Relaxed structures from a DFT study of these cases:
- interstitial P in IrAl (Pm-3m)
- a neutral Al vacancy in IrAl (Pm-3m)
- P trapped at a vacancy of Al in IrAl (Pm-3m)
- a neutral Ir vacancy in IrAl (Pm-3m)
- P trapped at a vacancy of Ir in IrAl (Pm-3m)
- P migration by the interstitial mechanism in IrAl (Pm-3m)

They can include metastable forms, forms that only their symmetry keeps from distorting, and reference structures, such as a clean host or a free molecule. Many lattices were held, and may come from another functional. Learned potentials proposed many of the starting structures, and made any amorphous part.

A supercell (54 Al, 54 Ir and 1 P atoms), relaxed in r2SCAN:
109
Lattice="8.9813 0 8.9813 0 8.9813 8.9813 -8.9813 0 8.9813" pbc="T T T"
Ir -2.976 0.018 2.993
Al -1.483 1.497 4.503
Al 1.378 1.497 5.017
Ir -2.995 0.006 5.995
Ir 5.971 0.001 5.973
Ir -2.995 2.988 5.995
Ir -0.053 3.054 6.066
Al -4.501 1.497 7.492
Al -1.52 1.497 7.521
Al 4.48 1.497 7.476
Al -1.525 4.499 7.524
Al 1.496 4.5 7.504
Al 1.504 1.497 7.586
Ir -3.011 0.001 8.995
Ir -0.015 0.003 9.011
Ir 2.998 0.006 8.995
Ir 5.986 0.006 8.973
Ir -3.011 2.993 8.995
Ir -0.015 2.991 9.011
Ir 2.998 2.987 8.995
Ir 5.986 2.988 8.973
Ir -0.01 5.97 8.977
Ir 2.998 5.953 8.969
Al -7.604 1.497 9.951
Al -4.447 4.576 10.441
Al 1.488 7.416 10.438
Al -4.572 1.497 10.534
Al -1.526 1.497 10.503
Al 1.491 1.497 10.494
Al 4.497 1.497 10.482
Al 7.499 1.497 10.465
Al -1.504 4.489 10.489
Al 1.495 4.464 10.484
Al 4.499 4.454 10.484
Al -1.485 7.492 10.484
Ir -0.009 0.007 11.975
Ir 2.995 0.038 11.975
P -7.007 1.494 11.975
Ir -3 3.013 11.975
Ir -0.01 2.987 11.975
Ir 2.995 2.956 11.975
Ir 6.006 2.975 11.975
Ir -5.901 3.38 11.975
Ir 3.007 5.844 11.975
Ir 6.009 5.949 11.975
Ir -2.973 6.026 11.975
Ir 0.005 5.965 11.975
Ir 3.084 8.594 11.975
Ir 0.006 8.946 11.975
Al -4.571 1.497 13.416
Al -1.526 1.497 13.446
Al 1.491 1.497 13.456
Al 4.497 1.497 13.468
Al -1.504 4.489 13.46
Al 1.495 4.464 13.466
Al 4.499 4.454 13.466
Al 7.497 4.484 13.466
Al -7.494 4.56 13.512
Al -4.447 4.576 13.508
Al 1.488 7.416 13.511
Al 4.536 7.399 13.509
Al -4.482 7.521 13.466
Al -1.485 7.491 13.466
Ir -0.015 0.003 14.939
Ir -0.015 2.991 14.938
Ir 2.998 0.006 14.954
Ir -3.011 2.993 14.954
Ir 2.998 2.988 14.954
Ir -5.966 3.052 14.997
Ir -5.983 6.022 14.98
Ir -2.986 6.009 14.97
Ir -0.01 5.97 14.973
Ir 2.998 5.953 14.98
Ir 5.995 5.965 14.971
Ir -0.053 8.921 15.047
Ir 3.015 8.923 14.997
Al -1.519 1.497 16.429
Al 1.504 1.497 16.363
Al -1.525 4.499 16.426
Al 1.496 4.5 16.446
Al -7.486 7.476 16.446
Al 7.456 7.476 16.426
Al -4.481 4.495 16.473
Al 4.5 4.495 16.458
Al -4.481 7.48 16.458
Al -1.525 7.476 16.504
Al 1.496 7.476 16.485
Al 4.5 7.48 16.473
Ir -0.053 3.054 17.884
Ir 3.015 3.052 17.933
Ir -5.966 8.923 17.933
Ir 8.928 8.921 17.884
Ir -2.986 5.965 17.96
Ir -0.01 6.005 17.958
Ir 2.999 6.022 17.951
Ir 5.995 6.009 17.96
Al 1.487 4.56 19.419
Al -4.446 7.399 19.422
Al -1.485 4.484 19.465
Al -1.504 7.486 19.471
Al 1.495 7.511 19.465
Al 4.499 7.521 19.465
Ir 0.008 3.029 20.956
Ir 0.005 6.011 20.956
Ir 3.007 6.131 20.956
Ir -2.999 8.962 20.956
Al -1.504 7.486 22.442
Al 1.495 7.511 22.447
Ir -0.01 6.005 23.954

A supercell (53 Al, 54 Ir and 1 P atoms), relaxed in r2SCAN:
108
Lattice="8.9813 0 8.9813 0 8.9813 8.9813 -8.9813 0 8.9813" pbc="T T T"
Ir 0 0 0
Ir -2.994 0 2.994
Ir 0.016 0.017 3.011
Ir 2.979 0.017 3.01
Ir 0.015 2.98 3.01
Al -1.532 1.498 4.492
P 1.491 1.488 4.488
Ir -5.988 0.001 5.988
Ir -2.995 0 5.989
Ir 0.016 0.017 5.973
Ir 2.98 0.016 5.974
Ir 5.989 0 5.989
Ir -2.996 2.994 5.989
Ir 0.015 2.981 5.974
Ir 2.98 2.981 5.975
Ir 0 5.989 5.989
Al -4.492 1.497 7.484
Al -1.498 1.497 7.486
Al 1.498 1.498 7.519
Al 4.492 1.498 7.486
Al -1.491 4.484 7.479
Al 1.497 4.492 7.486
Ir -5.987 0 8.981
Ir -2.994 0 8.982
Ir 0 0 8.983
Ir 2.994 0 8.983
Ir 5.988 0 8.982
Ir -5.988 2.994 8.98
Ir -2.994 2.994 8.982
Ir 0 2.994 8.984
Ir 2.994 2.994 8.984
Ir 5.988 2.994 8.982
Ir -2.994 5.988 8.982
Ir 0 5.988 8.982
Ir 2.994 5.988 8.982
Al -7.484 1.498 10.444
Al -4.49 1.498 10.478
Al -1.496 1.497 10.48
Al 1.497 1.497 10.484
Al 4.489 1.497 10.48
Al 7.484 1.498 10.479
Al -4.497 4.484 10.485
Al -1.498 4.492 10.478
Al 1.497 4.489 10.48
Al 4.492 4.492 10.478
Al -1.491 7.49 10.485
Al 1.497 7.484 10.479
Ir -2.993 0 11.976
Ir 0 0 11.976
Ir 2.993 0 11.977
Ir -6.001 2.981 11.991
Ir -2.992 2.994 11.976
Ir 0 2.993 11.976
Ir 2.993 2.993 11.977
Ir 5.986 2.994 11.976
Ir -5.988 5.989 11.976
Ir -2.994 5.988 11.976
Ir 0 5.987 11.976
Ir 2.993 5.986 11.976
Ir 5.987 5.988 11.976
Al -4.457 1.498 13.473
Al -1.491 1.497 13.473
Al 1.497 1.497 13.473
Al 4.485 1.497 13.473
Al -7.484 4.524 13.474
Al -4.49 4.492 13.473
Al -1.496 4.489 13.473
Al 1.497 4.485 13.473
Al 4.489 4.489 13.473
Al 7.484 4.491 13.473
Al 1.498 7.449 13.473
Al -4.492 7.486 13.473
Al -1.498 7.484 13.473
Al 4.491 7.484 13.473
Ir 0 0 14.969
Ir -2.992 2.994 14.97
Ir 0 2.993 14.969
Ir 2.993 2.993 14.969
Ir -5.988 5.99 14.97
Ir -2.994 5.988 14.97
Ir 0 5.987 14.97
Ir 2.993 5.986 14.97
Ir 5.987 5.988 14.97
Al -1.496 1.497 16.466
Al 1.497 1.497 16.461
Al -4.497 4.484 16.461
Al -1.498 4.492 16.467
Al 1.497 4.489 16.465
Al 4.492 4.492 16.468
Al -7.484 7.486 16.466
Al -4.49 7.483 16.468
Al -1.491 7.491 16.461
Al 1.497 7.484 16.467
Al 4.484 7.491 16.461
Al 7.483 7.483 16.468
Ir 0 2.994 17.962
Ir -2.994 5.987 17.964
Ir 0 5.988 17.963
Ir 2.994 5.988 17.963
Al -1.491 4.484 19.466
Al 1.497 4.492 19.459
Al -4.497 7.491 19.466
Al -1.498 7.483 19.459
Al 1.497 7.486 19.461
Al 4.492 7.483 19.46
Ir 0 5.988 20.957
Al -1.496 7.486 22.454
Al 1.497 7.49 22.454

A supercell (54 Al, 53 Ir and 1 P atoms), relaxed in r2SCAN:
108
Lattice="8.9813 0 8.9813 0 8.9813 8.9813 -8.9813 0 8.9813" pbc="T T T"
Ir 0.003 2.994 3.001
Al -1.491 1.492 4.494
Al 1.497 1.492 4.495
Ir -2.99 2.991 5.991
Ir 0.003 2.989 5.992
Ir 2.997 2.991 5.991
Ir 0.003 5.982 5.986
Al -4.487 1.491 7.49
Al -1.492 1.493 7.489
Al 1.498 1.493 7.489
Al 4.493 1.49 7.491
Al -1.49 4.488 7.49
Al 1.496 4.487 7.49
Ir -5.982 2.994 8.983
Ir -2.99 2.99 8.984
Ir 0.003 2.976 8.984
Ir 2.996 2.991 8.984
Ir 5.989 2.993 8.983
Ir -2.993 5.983 8.983
Ir 0.002 5.969 8.983
Ir 3 5.983 8.983
P 0.013 8.974 8.998
Al -7.474 1.502 10.487
Al -4.486 1.492 10.478
Al -1.492 1.493 10.478
Al 1.498 1.493 10.478
Al 4.492 1.491 10.477
Al 7.481 1.5 10.483
Al -4.487 4.488 10.478
Al -1.49 4.487 10.477
Al 1.497 4.487 10.477
Al 4.494 4.488 10.477
Al -1.501 7.475 10.485
Al 1.509 7.473 10.489
Ir -5.98 2.995 11.982
Ir -2.99 2.991 11.977
Ir 0.003 2.989 11.976
Ir 2.997 2.991 11.976
Ir 5.987 2.995 11.982
Ir -5.984 5.986 11.977
Ir -2.994 5.982 11.982
Ir 0.003 5.982 11.982
Ir 3.001 5.982 11.982
Ir 5.991 5.986 11.976
Ir -2.994 8.979 11.982
Ir 0.003 8.979 11.993
Ir 3 8.979 11.982
Al -4.487 1.492 13.475
Al -1.49 1.491 13.473
Al 1.497 1.492 13.472
Al 4.494 1.492 13.475
Al -7.485 4.489 13.475
Al -4.486 4.487 13.476
Al -1.491 4.488 13.475
Al 1.497 4.488 13.475
Al 4.494 4.488 13.475
Al 7.491 4.489 13.475
Al -4.487 7.486 13.475
Al -1.491 7.485 13.476
Al 1.497 7.485 13.476
Al 4.494 7.486 13.475
Ir -2.992 2.993 14.969
Ir 0.003 2.993 14.968
Ir 3 2.995 14.967
Ir -5.981 5.982 14.967
Ir -2.99 5.985 14.973
Ir 0.003 5.988 14.973
Ir 2.997 5.986 14.972
Ir 5.988 5.983 14.968
Ir -5.981 8.979 14.967
Ir -2.988 8.979 14.973
Ir 0.003 8.979 14.985
Ir 2.994 8.979 14.973
Ir 5.989 8.979 14.968
Al -1.493 1.493 16.469
Al 1.502 1.499 16.464
Al -4.487 4.488 16.471
Al -1.489 4.489 16.472
Al 1.496 4.49 16.471
Al 4.494 4.489 16.471
Al -7.476 7.477 16.462
Al -4.487 7.486 16.471
Al -1.492 7.484 16.47
Al 1.498 7.484 16.47
Al 4.492 7.486 16.471
Al 7.484 7.482 16.465
Ir 0.005 3.011 17.968
Ir -2.99 5.986 17.965
Ir 0.003 6.003 17.965
Ir 2.996 5.987 17.965
Ir -5.968 8.98 17.965
Ir -2.975 8.979 17.965
Ir 0.002 8.98 17.964
Ir 2.979 8.979 17.965
Ir 5.969 8.977 17.968
Al -1.49 4.49 19.459
Al 1.497 4.491 19.459
Al -4.486 7.486 19.459
Al -1.492 7.484 19.459
Al 1.498 7.485 19.459
Al 4.491 7.485 19.459
Ir 0.003 8.979 20.942
Ir 0.003 5.988 20.957
Ir -2.988 8.979 20.957
Ir 2.994 8.979 20.957
Al -1.491 7.485 22.453
Al 1.498 7.484 22.453
Ir 0.005 8.977 23.93
